Relaxed point defects in AgZn3GaS5 (P1)

Each is one defect in a periodic cell, named by the atoms that it adds and removes. Nearby atoms may have rearranged, and its site needn't be the most stable one. Unless it was free, the lattice is the bulk crystal's, which may come from another functional.

One interstitial Zn atom (Ag8Ga8S40Zn25, charge +1, atomic moments summing to 0.6 μB), loosely relaxed in r2SCAN:
81
Lattice="6.336 -3.3392 9.6368 -6.3418 -3.3384 9.6402 -0.0109 -13.3335 0.0065" pbc="T T T"
Zn 0.076 -10.027 1.879
Zn 0.049 -3.251 1.864
S 0.826 -7.832 2.028
S 0.894 -1.106 2.027
S -2.324 -13.511 3.796
S -2.29 -6.831 3.805
S 0.657 -4.454 3.811
Zn 0.005 -13.41 3.89
S 0.642 -11.156 3.872
Zn 0.042 -6.7 3.869
Zn -3.11 -14.522 5.735
Zn 3.243 -14.517 5.717
Ga -0.013 -10.025 5.728
Ga 0.027 -3.379 5.726
S 0.855 -14.535 5.794
S 0.833 -7.883 5.773
Zn -3.11 -7.811 5.755
Zn 3.201 -7.836 5.751
S -2.279 -9.979 5.883
S -2.248 -3.337 5.902
S 0.885 -11.151 7.544
S 0.868 -4.529 7.494
S -2.322 -13.355 7.595
S 4.02 -13.401 7.619
Zn -3.174 -11.206 7.629
Zn 3.301 -11.233 7.597
S -2.344 -6.678 7.638
Zn -0.02 -6.676 7.622
S 4.047 -6.642 7.556
Zn -0.002 -13.383 7.699
Zn -3.115 -4.466 7.739
Zn 3.206 -4.463 7.694
Zn -3.191 -14.385 9.526
Zn 3.147 -14.425 9.549
Zn 1.198 -9.965 9.509
Zn -3.266 -7.708 9.542
S 0.96 -7.617 9.513
Zn 3.318 -7.603 9.516
S -5.475 -14.282 9.579
S 0.856 -14.306 9.583
S -2.719 -10.024 9.588
S 3.709 -10.002 9.622
S -5.554 -7.604 9.581
Ag -0.006 -3.347 9.572
S 3.802 -16.673 9.651
S -2.521 -16.624 9.662
Ag -0.838 -9.151 10.946
S 4.09 -13.358 11.391
Zn -0.01 -13.317 11.447
S -2.332 -13.242 11.371
S -2.305 -6.555 11.355
S 4.049 -6.587 11.43
Ga -3.242 -11.168 11.512
Ga 3.199 -4.479 11.526
Ga -3.167 -4.442 11.525
Ga 3.324 -11.256 11.585
S 0.995 -11.169 11.58
Zn 0.041 -6.641 11.559
S 0.912 -4.51 11.638
S -2.307 -16.833 13.431
Ag -3.192 -14.456 13.415
S 0.624 -14.456 13.409
S -2.384 -10.21 13.426
Ag -3.16 -7.772 13.416
Zn 0.023 -16.733 13.48
Ag 3.131 -14.463 13.456
Zn -0.034 -10.023 13.457
S 0.647 -7.784 13.523
Ag 3.142 -7.789 13.466
Ga 0.015 -13.371 15.312
S 0.84 -11.188 15.334
S 0.85 -17.841 15.409
Ga 0.041 -6.683 15.426
S -2.263 -13.319 15.492
S -2.249 -6.668 15.52
S 0.819 -14.504 17.096
S 0.886 -7.835 17.181
Zn 0.016 -16.689 17.315
Zn 0.039 -9.99 17.274
Ag -0.033 -19.979 19.237
Ag 0.022 -13.336 19.199

One interstitial Ga atom (Ag8Ga9S40Zn24, charge +3), relaxed in r2SCAN:
81
Lattice="6.336 -3.3392 9.6368 -6.3418 -3.3384 9.6402 -0.0109 -13.3335 0.0065" pbc="T T T"
Zn 0.01 -9.968 1.893
S 0.878 -7.806 2.003
S 0.891 -1.148 2.106
Zn 0.24 -3.369 2.231
S 0.637 -11.122 3.849
S -2.31 -6.839 3.792
S -2.342 -13.466 3.878
Zn 0.008 -6.838 3.886
Zn -0.01 -13.345 3.953
S 0.682 -4.585 4.03
Zn 3.135 -7.988 5.532
Zn -3.046 -7.86 5.743
S 0.811 -14.531 5.824
Zn 3.186 -14.468 5.783
Zn -3.147 -14.44 5.836
Ga 0.006 -10.093 5.776
S 0.832 -7.9 5.826
Ga -0.008 -3.35 5.836
S -2.264 -10.011 5.924
S -2.283 -3.274 5.922
S 3.991 -13.33 7.644
S 0.835 -11.189 7.563
S -2.359 -6.664 7.627
S 0.8 -4.5 7.605
S -2.364 -13.323 7.702
Zn -0.016 -6.679 7.714
Zn 3.082 -4.421 7.674
Zn -0.027 -13.349 7.752
Zn 3.154 -11.159 7.766
Zn -3.151 -11.133 7.752
S 4.087 -6.601 7.776
Zn -3.081 -4.46 7.754
S -5.558 -14.382 9.635
Zn -3.241 -14.37 9.609
S 0.846 -14.313 9.633
Zn 3.118 -14.265 9.572
Ag -0.111 -9.991 9.591
Zn 3.016 -7.88 9.608
Zn -3.183 -7.651 9.567
S 0.785 -7.618 9.635
S -5.616 -7.421 9.628
Ga 5.28 -5.681 9.584
S -2.58 -16.631 9.699
Ag -0.074 -16.64 9.684
S 3.829 -10.014 9.693
S -2.62 -9.91 9.679
S 3.794 -3.368 9.714
S 4.015 -13.268 11.44
S -2.34 -13.224 11.425
S -2.356 -6.567 11.434
S 4.097 -6.525 11.394
Zn -0.002 -13.295 11.512
Ga -3.182 -11.125 11.532
Zn -0.016 -6.621 11.531
Ga 3.16 -11.172 11.557
S 0.885 -11.148 11.626
Ga -3.13 -4.441 11.573
S 0.858 -4.481 11.721
Ga 3.097 -4.409 11.682
S -2.322 -10.154 13.44
Zn 0.014 -10.074 13.443
S -2.367 -16.808 13.481
S 0.593 -14.497 13.465
Ag -3.192 -14.387 13.506
Ag 3.09 -14.419 13.49
Ag -3.152 -7.76 13.502
S 0.612 -7.799 13.476
Zn -0.036 -16.731 13.57
Ag 3.079 -7.889 13.658
S 0.898 -11.302 15.289
Ga 0.009 -13.464 15.386
Ga -0.006 -6.673 15.366
S 0.812 -17.86 15.468
S -2.26 -13.323 15.622
S -2.274 -6.629 15.581
Zn 0.157 -10.097 17.016
S 0.869 -7.862 17.131
S 0.839 -14.504 17.211
Zn -0.021 -16.676 17.379
Ag -0.001 -13.217 19.247
Ag -0.002 -6.737 19.25

One interstitial Ga atom (Ag8Ga9S40Zn24, charge +1), relaxed in r2SCAN:
81
Lattice="6.336 -3.3392 9.6368 -6.3418 -3.3384 9.6402 -0.0109 -13.3335 0.0065" pbc="T T T"
Zn 0.006 -9.936 1.921
Zn -0.003 -3.302 1.888
S 0.864 -7.782 2.068
S 0.86 -1.147 2.072
S -2.334 -13.507 3.841
S -2.328 -6.827 3.846
S 0.613 -4.469 3.838
Zn 0.004 -13.389 3.926
S 0.621 -11.136 3.86
Zn 0.002 -6.724 3.923
Ga -0.007 -3.387 5.733
Zn -3.106 -14.492 5.799
S 0.805 -14.548 5.837
Ga 0.007 -10.056 5.774
Zn -3.123 -7.86 5.771
S 0.835 -7.891 5.808
Zn 3.215 -7.838 5.79
Zn 3.168 -14.522 5.865
S -2.269 -10.006 5.936
S -2.28 -3.323 5.925
S 0.853 -11.179 7.55
S 0.882 -4.57 7.451
S -2.347 -6.695 7.638
S -2.347 -13.329 7.667
Zn -0.014 -13.33 7.724
S 3.975 -13.335 7.683
Zn -0.014 -6.72 7.706
S 3.994 -6.693 7.661
Zn -3.195 -4.541 7.667
Zn -3.15 -11.134 7.765
Zn 3.191 -11.136 7.759
Zn 3.222 -4.504 7.753
Ag 0.067 -3.421 9.452
Ag 6.293 -16.666 9.63
Zn 3.148 -14.392 9.61
Zn -3.27 -14.346 9.551
S 0.84 -14.268 9.639
Ag -0.042 -9.964 9.591
Ag 6.304 -9.975 9.622
Zn -3.227 -7.716 9.561
Zn 3.121 -7.722 9.584
S -5.51 -7.608 9.632
S 0.829 -7.596 9.634
S 3.772 -16.658 9.7
S -5.541 -14.286 9.663
S -2.55 -9.957 9.692
S 3.797 -9.971 9.688
S -2.627 -3.364 9.65
S -2.33 -13.164 11.406
S 4.004 -13.235 11.44
S -2.329 -6.62 11.419
S 4.005 -6.598 11.425
Ga -1.11 -15.533 11.513
Zn 0.098 -13.123 11.538
Zn 0.006 -6.633 11.54
Ga -3.213 -11.05 11.58
Ga 3.203 -11.114 11.57
Ga -3.228 -4.563 11.576
Ga 3.195 -4.492 11.571
S 0.916 -11.031 11.701
S 0.903 -4.483 11.731
S -2.352 -16.918 13.515
Ag -3.205 -14.462 13.459
S 0.642 -14.43 13.546
Ag 3.157 -14.448 13.482
S -2.339 -10.158 13.49
Ag -3.222 -7.769 13.493
S 0.607 -7.791 13.503
Ag 3.119 -7.78 13.479
Zn -0.008 -10.044 13.578
Zn 0.083 -16.766 13.672
Ga -0.014 -6.727 15.41
S 0.842 -17.898 15.524
Ga -0.002 -13.368 15.462
S 0.826 -11.206 15.463
S -2.282 -13.339 15.562
S -2.286 -6.665 15.577
S 0.847 -14.523 17.209
S 0.817 -7.852 17.181
Zn -0.038 -16.671 17.399
Zn -0.019 -10.023 17.366

One interstitial Ga atom (Ag8Ga9S40Zn24, charge +2, atomic moments summing to 0.8 μB), relaxed in r2SCAN:
81
Lattice="6.336 -3.3392 9.6368 -6.3418 -3.3384 9.6402 -0.0109 -13.3335 0.0065" pbc="T T T"
Zn 0 -9.939 1.911
S 0.889 -7.795 2.044
Zn 0.208 -3.402 2.14
S 0.892 -1.166 2.109
S 0.616 -11.133 3.849
S -2.312 -6.828 3.801
S -2.348 -13.486 3.869
Zn -0.01 -13.371 3.948
Zn 0.012 -6.804 3.913
S 0.678 -4.555 3.997
Zn 3.194 -7.873 5.708
Zn -3.063 -7.846 5.747
Zn -3.146 -14.478 5.822
S 0.817 -14.535 5.832
Zn 3.198 -14.475 5.789
Ga 0.006 -10.074 5.773
S 0.836 -7.895 5.83
Ga -0.005 -3.357 5.827
S -2.269 -10.001 5.93
S -2.279 -3.304 5.914
S 0.848 -11.182 7.549
S -2.366 -6.678 7.644
S 0.802 -4.513 7.592
S -2.358 -13.333 7.678
Zn -0.022 -13.336 7.742
S 3.989 -13.332 7.655
Zn -0.025 -6.694 7.709
S 4.014 -6.664 7.68
Zn 3.099 -4.444 7.686
Zn -3.147 -11.141 7.755
Zn 3.177 -11.148 7.75
Zn -3.093 -4.471 7.752
Ag -6.307 -16.578 9.631
Zn -3.215 -14.364 9.603
S -5.52 -14.265 9.638
S 0.818 -14.292 9.638
Zn 3.096 -14.295 9.582
Ag -0.076 -9.999 9.602
Zn 3.044 -7.823 9.588
Zn -3.205 -7.703 9.578
S -5.567 -7.559 9.625
S 0.794 -7.621 9.628
Ga 5.331 -5.555 9.593
S -2.586 -16.635 9.701
Ag -0.072 -16.637 9.665
S 3.722 -16.645 9.717
S -2.587 -9.954 9.692
S 3.807 -9.999 9.693
S 4.007 -13.261 11.439
S -2.332 -13.243 11.436
S -2.35 -6.581 11.425
S 4.053 -6.554 11.414
Zn -0.001 -13.282 11.529
Zn -0.015 -6.633 11.524
Ga 3.162 -11.162 11.563
Ga -3.17 -11.143 11.562
Ga -3.143 -4.462 11.572
S 0.885 -11.139 11.66
S 0.845 -4.485 11.715
Ga 3.092 -4.423 11.654
S -2.359 -16.829 13.479
S 0.598 -14.492 13.469
Ag -3.214 -14.425 13.492
Ag 3.101 -14.429 13.495
S -2.329 -10.169 13.462
Zn -0.002 -10.06 13.475
Ag -3.148 -7.774 13.496
S 0.616 -7.798 13.469
Ag 3.111 -7.822 13.539
Zn -0.031 -16.729 13.564
S 0.878 -11.279 15.328
Ga -0.011 -13.443 15.379
Ga -0.002 -6.698 15.368
S 0.81 -17.874 15.459
S -2.279 -13.323 15.584
S -2.275 -6.638 15.578
Zn 0.116 -10.115 17.11
S 0.882 -7.868 17.117
S 0.845 -14.508 17.18
Zn -0.022 -16.67 17.356
Ag -0.024 -13.324 19.25

S in place of one Ag atom (Ag7Ga8S41Zn24, charge +1), loosely relaxed in r2SCAN:
80
Lattice="6.336 -3.3392 9.6368 -6.3418 -3.3384 9.6402 -0.0109 -13.3335 0.0065" pbc="T T T"
Zn 0.082 -3.269 1.916
Zn -0.067 -9.975 2.021
S 0.879 -7.865 2.036
S 0.918 -1.144 2.093
S -2.33 -6.837 3.848
S -2.285 -13.485 3.889
Zn 0.064 -13.449 3.941
S 0.619 -11.165 3.891
Zn 0.01 -6.757 3.887
S 0.628 -4.499 3.864
Zn -3.112 -14.52 5.807
Zn 3.213 -14.492 5.77
Ga 0.002 -10.056 5.79
S 0.837 -7.886 5.804
Zn -3.12 -7.835 5.799
Zn 3.223 -7.818 5.788
Ga 0.034 -3.403 5.774
S 0.834 -14.559 5.871
S -2.277 -9.998 5.943
S -2.247 -3.339 5.94
S 3.967 -13.302 7.632
S 0.825 -11.193 7.563
S 0.88 -4.524 7.564
S -2.409 -13.366 7.706
S -2.327 -6.7 7.673
Zn 0.009 -6.703 7.714
S 4.01 -6.668 7.672
Zn 3.204 -4.497 7.659
Zn -0.053 -13.354 7.75
Zn -3.146 -11.142 7.772
Zn 3.163 -11.107 7.754
Zn -3.085 -4.509 7.767
S 5.96 -16.256 9.114
Zn -3.202 -14.487 9.615
S -5.674 -14.355 9.634
Zn 3.066 -14.209 9.564
Ag -0.034 -9.986 9.637
Ag 6.295 -9.985 9.633
Zn -3.197 -7.731 9.607
Zn 3.13 -7.72 9.593
S -5.488 -7.628 9.647
S 0.847 -7.623 9.626
Ag -0.025 -3.339 9.626
S -2.561 -16.696 9.725
S 3.848 -16.524 9.697
S 0.8 -14.294 9.652
S -2.55 -9.998 9.712
S 3.785 -9.981 9.707
S -2.379 -13.294 11.433
S -2.287 -6.596 11.431
S 4.07 -6.579 11.41
Zn -0.025 -13.297 11.548
S 3.961 -13.242 11.46
Zn 0.046 -6.599 11.508
Ga -3.172 -11.167 11.573
Ga 3.147 -11.116 11.59
Ga -3.184 -4.523 11.621
S 0.869 -11.157 11.702
S 0.986 -4.456 11.677
Ga 3.267 -4.503 11.664
S -2.296 -16.852 13.476
Zn 0.034 -16.734 13.527
Ag -3.205 -14.475 13.521
S 0.596 -14.47 13.5
Ag 3.1 -14.458 13.52
S -2.33 -10.195 13.465
Zn 0.008 -10.061 13.533
Ag -3.203 -7.799 13.466
S 0.643 -7.804 13.451
Ag 3.162 -7.764 13.467
Ga -0.006 -13.384 15.41
S 0.827 -11.215 15.45
Ga 0.019 -6.732 15.351
S 0.834 -17.889 15.45
S -2.259 -6.656 15.534
S -2.284 -13.313 15.578
S 0.906 -7.905 17.085
S 0.843 -14.513 17.192
Zn -0.058 -16.639 17.275
Zn 0.002 -10.064 17.375

S in place of one Zn atom (Ag8Ga8S41Zn23, charge +2), loosely relaxed in r2SCAN:
80
Lattice="6.336 -3.3392 9.6368 -6.3418 -3.3384 9.6402 -0.0109 -13.3335 0.0065" pbc="T T T"
Zn 0.026 -9.986 1.897
Zn 0.172 -3.358 1.864
S 0.868 -1.173 2.042
S 0.903 -7.826 2.058
S -2.327 -13.617 3.801
S 0.569 -4.482 3.848
Zn 0.02 -13.404 3.898
S 0.625 -11.154 3.862
S -2.308 -6.875 3.853
Zn 0.024 -6.764 3.892
Zn 3.252 -7.828 5.745
Zn -3.155 -14.494 5.814
S 0.814 -14.53 5.819
Zn 3.201 -14.452 5.764
Ga 0.008 -10.078 5.766
Zn -3.102 -7.858 5.805
S 0.861 -7.896 5.81
Ga -0.009 -3.355 5.756
S -2.266 -10.012 5.926
S -2.284 -3.325 5.914
S 4.074 -6.49 7.448
S 0.849 -4.489 7.538
S 0.856 -11.16 7.566
Zn 0.006 -6.626 7.573
S 3.988 -13.353 7.66
S -2.35 -13.338 7.661
Zn -0.014 -13.341 7.737
S -2.303 -6.683 7.678
Zn 3.185 -4.382 7.685
Zn 3.191 -11.17 7.756
Zn -3.14 -11.145 7.755
Zn -3.132 -4.477 7.752
Ag -0.079 -16.603 9.581
Ag 6.306 -16.647 9.63
Zn -3.222 -14.381 9.587
Zn 3.12 -14.378 9.587
S -5.512 -14.287 9.627
S 0.835 -14.269 9.642
Ag -0.024 -10 9.643
Ag 6.319 -10.018 9.63
S -5.516 -7.659 9.569
Zn -3.21 -7.733 9.577
S 3.788 -16.657 9.677
S -2.573 -16.646 9.689
S -2.517 -9.968 9.693
S 2.971 -7.621 9.704
S 3.885 -10.196 9.781
S 0.898 -7.563 9.755
S -2.328 -13.254 11.425
S 3.805 -6.669 11.38
S -2.34 -6.591 11.419
S 4.019 -13.361 11.483
Zn -0.001 -13.281 11.535
Ga 3.054 -4.359 11.526
Ga -3.154 -11.154 11.566
Ga -3.176 -4.467 11.551
Ga 3.176 -11.277 11.657
S 0.902 -11.13 11.705
Zn -0.058 -6.541 11.742
S 0.809 -4.418 11.68
S -2.376 -16.81 13.448
S -2.324 -10.155 13.444
Ag 3.132 -14.554 13.541
S 0.617 -14.45 13.496
Ag -3.205 -14.396 13.509
Ag -3.247 -7.783 13.48
S 0.617 -7.809 13.54
Zn -0.051 -16.675 13.571
Zn 0.004 -10.083 13.555
Ag 3.116 -7.864 13.56
S 0.809 -17.852 15.443
Ga 0.01 -13.386 15.417
S 0.858 -11.218 15.443
Ga -0.004 -6.687 15.44
S -2.28 -6.604 15.511
S -2.266 -13.314 15.607
S 0.855 -14.513 17.191
S 0.866 -7.824 17.193
Zn 0.022 -9.982 17.302
Zn -0.017 -16.678 17.369

S in place of one Zn atom (Ag8Ga8S41Zn23, charge +1, atomic moments summing to 0.7 μB), relaxed in r2SCAN:
80
Lattice="6.336 -3.3392 9.6368 -6.3418 -3.3384 9.6402 -0.0109 -13.3335 0.0065" pbc="T T T"
Zn 0.02 -9.984 1.893
Zn 0.151 -3.348 1.871
S 0.85 -1.161 2.046
S 0.909 -7.835 2.061
S -2.333 -13.554 3.839
S -2.3 -6.898 3.827
S 0.567 -4.49 3.846
Zn 0.011 -13.399 3.913
S 0.625 -11.149 3.864
Zn 0.027 -6.781 3.905
Zn 3.261 -7.853 5.726
Zn -3.153 -14.495 5.813
S 0.817 -14.542 5.821
Zn 3.205 -14.455 5.769
Ga 0.023 -10.067 5.775
Zn -3.085 -7.863 5.785
S 0.866 -7.888 5.836
Ga 0.007 -3.378 5.769
S -2.252 -10.014 5.934
S -2.27 -3.321 5.928
S 4.142 -6.505 7.35
S 0.875 -4.513 7.54
S 0.87 -11.176 7.554
S 3.99 -13.359 7.657
S -2.349 -13.341 7.663
Zn -0.013 -13.339 7.732
S -2.314 -6.684 7.671
Zn 0.012 -6.656 7.682
Zn 3.224 -4.439 7.68
Zn 3.217 -11.163 7.795
Zn -3.14 -11.148 7.752
Zn -3.122 -4.476 7.759
Ag -0.063 -16.622 9.576
Ag 6.285 -16.65 9.621
Zn -3.219 -14.385 9.585
Zn 3.129 -14.393 9.58
S -5.509 -14.292 9.624
S 0.838 -14.279 9.63
Ag -0.018 -10.038 9.64
Ag 6.318 -10.037 9.628
Zn -3.227 -7.726 9.577
S -5.53 -7.645 9.577
S 3.771 -16.674 9.683
S -2.567 -16.648 9.701
S 3.866 -10.14 9.744
S -2.521 -9.964 9.679
S 2.892 -7.302 9.702
S 0.781 -7.598 9.789
S -2.316 -13.258 11.412
S -2.379 -6.588 11.438
S 4.021 -13.362 11.469
Zn 0.014 -13.286 11.524
Ga -3.152 -11.16 11.54
S 3.771 -6.609 11.475
Ga 3.2 -11.253 11.573
Ga -3.196 -4.465 11.559
Ga 3.073 -4.365 11.569
S 0.914 -11.151 11.706
Zn -0.088 -6.538 11.72
S 0.81 -4.419 11.691
S -2.32 -10.18 13.413
S -2.379 -16.81 13.45
S 0.606 -14.458 13.493
Ag 3.112 -14.497 13.535
Ag -3.207 -14.394 13.489
Zn 0.009 -10.093 13.542
Ag -3.243 -7.811 13.504
S 0.603 -7.813 13.53
Zn -0.05 -16.685 13.57
Ag 3.108 -7.909 13.609
S 0.81 -17.862 15.445
Ga 0.009 -13.387 15.414
S 0.879 -11.228 15.428
Ga -0.004 -6.703 15.432
S -2.278 -6.597 15.513
S -2.264 -13.342 15.592
S 0.863 -14.522 17.178
S 0.885 -7.814 17.192
Zn 0.051 -9.981 17.281
Zn -0.019 -16.679 17.365

S in place of one Ga atom (Ag8Ga7S41Zn24, charge +1), loosely relaxed in r2SCAN:
80
Lattice="6.336 -3.3392 9.6368 -6.3418 -3.3384 9.6402 -0.0109 -13.3335 0.0065" pbc="T T T"
Zn -0.026 -9.889 1.873
Zn 0.013 -3.269 1.855
S 0.896 -1.122 2.015
S 0.896 -7.798 2.098
S -2.373 -13.531 3.843
S -2.294 -6.861 3.821
S 0.621 -4.403 3.824
Zn -0.063 -13.587 3.902
S 0.564 -11.284 3.908
Zn 0.064 -6.664 3.948
S -0.031 -10.225 5.701
S 0.828 -14.566 5.821
Zn -3.176 -14.549 5.782
Zn 3.224 -14.511 5.779
Zn -3.049 -7.828 5.783
Zn 3.238 -7.667 5.792
Ga 0.01 -3.414 5.77
S -2.321 -10.131 5.94
S 0.965 -7.522 5.859
S -2.27 -3.346 5.934
S 0.726 -11.217 7.36
S 0.851 -4.397 7.616
Zn -0.119 -13.501 7.693
S -2.418 -13.4 7.675
S 3.956 -13.326 7.66
Zn 3.321 -11.106 7.726
S -2.314 -6.698 7.67
Zn 0.044 -6.586 7.746
S 4.059 -6.632 7.697
Zn -3.202 -11.22 7.83
Zn -3.134 -4.509 7.751
Zn 3.192 -4.469 7.759
Ag -0.011 -9.996 9.544
Zn -3.252 -14.422 9.63
Zn 3.121 -14.389 9.596
S 0.829 -14.191 9.625
Zn -3.206 -7.723 9.592
Zn 3.126 -7.681 9.578
S -5.498 -7.644 9.628
S 0.834 -7.62 9.631
Ag 6.288 -3.335 9.572
S -2.563 -16.658 9.7
Ag -0.052 -16.558 9.685
S 3.772 -16.635 9.709
S -5.544 -14.287 9.668
S -2.537 -10.003 9.69
S 3.758 -9.975 9.685
Ag 6.286 -10.008 9.651
S -2.318 -6.593 11.432
S 4.012 -6.584 11.43
S -2.363 -13.277 11.464
S 3.995 -13.266 11.452
Zn 0.017 -6.628 11.53
Zn -0.024 -13.269 11.551
Ga 3.167 -11.152 11.572
Ga -3.162 -11.149 11.581
Ga -3.159 -4.495 11.561
Ga 3.151 -4.491 11.553
S 0.882 -11.125 11.654
S 0.872 -4.468 11.697
S -2.274 -10.153 13.431
S -2.368 -16.826 13.472
Zn -0.024 -16.738 13.546
S 0.588 -14.471 13.486
Ag 3.082 -14.475 13.49
Ag -3.271 -14.438 13.534
Zn 0.051 -10.049 13.523
Ag -3.214 -7.784 13.486
S 0.637 -7.79 13.49
Ag 3.151 -7.806 13.483
Ga -0.012 -13.37 15.393
S 0.883 -11.229 15.433
Ga -0.001 -6.729 15.399
S 0.789 -17.875 15.464
S -2.3 -13.244 15.545
S -2.277 -6.665 15.57
S 0.809 -14.51 17.18
S 0.868 -7.844 17.168
Zn -0.031 -16.687 17.375
Zn 0.042 -10.013 17.359

Ag in place of one S atom (Ag9Ga8S39Zn24, charge +1), relaxed in r2SCAN:
80
Lattice="6.336 -3.3392 9.6368 -6.3418 -3.3384 9.6402 -0.0109 -13.3335 0.0065" pbc="T T T"
Zn -0.041 -9.494 1.31
Zn 0.019 -3.33 1.886
S 0.911 -1.162 2.01
S 0.946 -7.667 2.101
Ag -0.408 -11.201 3.424
S -2.275 -13.503 3.836
S -2.333 -6.84 3.857
S 0.613 -4.452 3.885
Zn 0.035 -13.789 3.963
Ag 2.278 -11.062 4.021
Zn -0.005 -6.704 3.984
Ga 0.221 -10.122 5.65
Zn -3.123 -14.491 5.835
Zn 3.266 -14.477 5.769
Zn -3.107 -7.87 5.803
S 0.867 -7.866 5.832
Zn 3.243 -7.826 5.79
Ga 0.004 -3.429 5.824
S 0.866 -14.594 5.915
S -2.155 -9.986 5.96
S -2.274 -3.317 5.95
S 0.883 -11.169 7.566
S 0.857 -4.557 7.574
S -2.339 -13.331 7.697
S 3.998 -13.342 7.675
Zn -3.126 -11.133 7.742
S -2.352 -6.684 7.674
Zn -0.014 -6.728 7.746
S 4.005 -6.682 7.672
Zn 3.2 -4.49 7.742
Zn -0.004 -13.303 7.767
Zn 3.211 -11.138 7.754
Zn -3.143 -4.486 7.776
S -5.484 -14.296 9.547
Ag 6.258 -16.642 9.637
Zn -3.167 -14.355 9.648
Zn 3.09 -14.398 9.571
Ag -0.012 -10 9.631
Zn -3.196 -7.722 9.617
Zn 3.131 -7.722 9.598
S -5.495 -7.633 9.627
Ag -0.025 -3.334 9.622
S -2.557 -16.63 9.711
S 3.764 -16.643 9.703
S 0.801 -14.277 9.671
S -2.525 -9.998 9.704
S 3.806 -9.997 9.718
S 0.841 -7.63 9.66
S 4.068 -13.249 11.419
S 4.019 -6.585 11.441
S -2.315 -6.564 11.46
Zn 0.023 -6.622 11.548
S -2.443 -13.328 11.61
Zn -0.077 -13.32 11.573
Ga -3.103 -11.154 11.584
Ga 3.146 -11.119 11.605
Ga -3.13 -4.452 11.59
Ga 3.162 -4.488 11.555
S 0.874 -11.178 11.715
S 0.884 -4.464 11.718
S -2.446 -16.672 13.478
Zn -0.08 -16.696 13.525
S 0.626 -14.472 13.501
S -2.303 -10.161 13.479
Ag -3.213 -7.781 13.5
S 0.63 -7.809 13.499
Ag 3.14 -7.775 13.501
Ag 3.108 -14.414 13.604
Zn 0.029 -10.065 13.558
S 0.826 -17.882 15.393
Ga -0.045 -13.385 15.396
Ga 0.015 -6.734 15.406
S -2.343 -13.377 15.487
S 0.831 -11.227 15.465
S -2.263 -6.649 15.571
S 0.849 -14.522 17.157
S 0.851 -7.836 17.2
Zn -0.005 -16.701 17.261
Zn 0 -10.009 17.365
Ag -0.025 -13.353 19.237

Ag in place of one S atom (Ag9Ga8S39Zn24, charge +3), loosely relaxed in r2SCAN:
80
Lattice="6.336 -3.3392 9.6368 -6.3418 -3.3384 9.6402 -0.0109 -13.3335 0.0065" pbc="T T T"
Ag 0.018 -6.788 0.113
Zn -0.155 -9.512 1.102
Zn 0.014 -3.34 1.825
S 0.914 -1.173 1.976
S 0.943 -7.889 2.238
S -2.306 -13.522 3.828
S -2.38 -6.891 3.837
Zn -0.106 -14.016 3.898
Ag -0.908 -9.382 3.857
Zn -0.057 -6.6 3.933
S 0.634 -4.436 3.862
Zn -3.132 -14.542 5.778
Zn 3.24 -14.545 5.792
Zn 3.264 -7.822 5.826
Ga 0.001 -3.445 5.821
S 0.849 -14.606 5.86
Zn -3.212 -7.755 5.863
S 0.84 -7.781 5.907
S -2.268 -3.355 5.942
S -2.255 -9.944 6.063
Ga -0.138 -9.621 6.748
S 0.991 -11.368 7.399
S -2.38 -13.364 7.645
S 0.893 -4.449 7.614
Zn -0.087 -13.447 7.742
S 4.004 -13.38 7.659
S -2.342 -6.663 7.704
S 4.008 -6.684 7.686
Zn 3.236 -4.495 7.746
Zn -3.25 -11.233 7.841
Zn 3.32 -11.168 7.793
Zn -0.014 -6.525 7.83
Zn -3.159 -4.476 7.777
Ag 0.022 -10.038 9.409
Zn 3.072 -14.49 9.498
S -5.503 -14.364 9.505
Zn -3.205 -14.428 9.567
S 0.812 -14.302 9.639
S -5.513 -7.732 9.617
Zn -3.219 -7.743 9.607
S 0.814 -7.673 9.627
Zn 3.121 -7.71 9.583
Ag 6.279 -3.385 9.568
S -2.566 -16.666 9.715
Ag -0.078 -16.653 9.693
S 3.795 -16.675 9.7
S -2.528 -10.025 9.699
S 3.827 -9.963 9.705
S 3.983 -13.212 11.333
S -2.334 -13.287 11.391
S -2.321 -6.633 11.429
S 4.018 -6.612 11.429
Zn 0.02 -13.319 11.538
Ga 3.067 -11.089 11.519
Ga 3.171 -4.511 11.54
Ga -3.088 -11.173 11.594
S 0.808 -11.12 11.618
Zn 0.004 -6.674 11.551
Ga -3.136 -4.529 11.559
S 0.903 -4.527 11.672
S -2.353 -16.901 13.477
Zn 0.002 -16.775 13.494
Ag -2.771 -14.493 13.466
S 0.66 -14.493 13.503
Ag 3.174 -14.502 13.478
S -2.352 -10.189 13.495
Zn -0.024 -10.067 13.52
Ag -3.199 -7.788 13.494
S 0.63 -7.849 13.481
Ag 3.126 -7.75 13.493
S 0.844 -17.94 15.369
Ga 0.008 -13.397 15.415
S 0.794 -11.225 15.429
Ga 0.01 -6.782 15.391
S -2.28 -13.329 15.584
S -2.26 -6.694 15.565
Zn 0.006 -16.781 17.208
S 0.792 -14.56 17.203
S 0.857 -7.895 17.171
Zn -0.005 -10.053 17.376
